Relaxed point defects in BaIrSb2 (Cmcm)

Each is one defect in a periodic cell, named by the atoms that it adds and removes. Nearby atoms may have rearranged, and its site needn't be the most stable one. Unless it was free, the lattice is the bulk crystal's, which may come from another functional.

One Ba vacancy (Ba11Ir12Sb24), relaxed in r2SCAN:
47
Lattice="0 0 9.6973 -7.3102 -9.3017 0 0 -18.6034 0" pbc="T T T"
Sb -4.901 -23.333 1.212
Sb -2.569 -19.532 1.212
Ba -4.854 -16.626 1.212
Sb -2.41 -14.031 1.212
Ir -4.86 -12.836 1.212
Ir 0 -12.845 1.212
Sb 0 -10.259 1.212
Sb -4.741 -10.23 1.212
Ba -2.456 -7.324 1.212
Sb 0 -4.659 1.212
Ir -2.45 -3.534 1.212
Ba -4.893 -20.628 3.639
Sb -2.229 -17.672 3.559
Sb -4.882 -13.956 3.643
Sb 0 -14.032 3.615
Ba -2.417 -11.326 3.639
Sb -5.081 -8.37 3.559
Sb 0 -8.394 3.641
Ir 0 -5.783 3.638
Sb -2.428 -4.654 3.643
Ba 0 -1.973 3.625
Ir -4.849 -24.403 3.655
Ir -2.461 -15.102 3.655
Sb -4.862 -23.251 6.061
Sb -2.517 -19.484 6.061
Ba -4.841 -16.629 6.061
Ba 0 -16.608 6.061
Sb -2.448 -13.949 6.061
Ir 0 -12.853 6.061
Ir -4.886 -12.803 6.061
Sb -4.793 -10.183 6.061
Sb 0 -10.245 6.061
Ba -2.469 -7.327 6.061
Sb 0 -4.651 6.061
Ir -2.425 -3.501 6.061
Ir -4.849 -24.403 8.466
Ba -4.893 -20.628 8.483
Ir -2.461 -15.102 8.466
Sb -4.882 -13.956 8.479
Sb 0 -14.032 8.507
Ba -2.417 -11.326 8.483
Sb 0 -8.394 8.48
Ir 0 -5.783 8.484
Sb -2.428 -4.654 8.479
Ba 0 -1.973 8.497
Sb -2.229 -17.672 8.563
Sb -5.081 -8.37 8.563
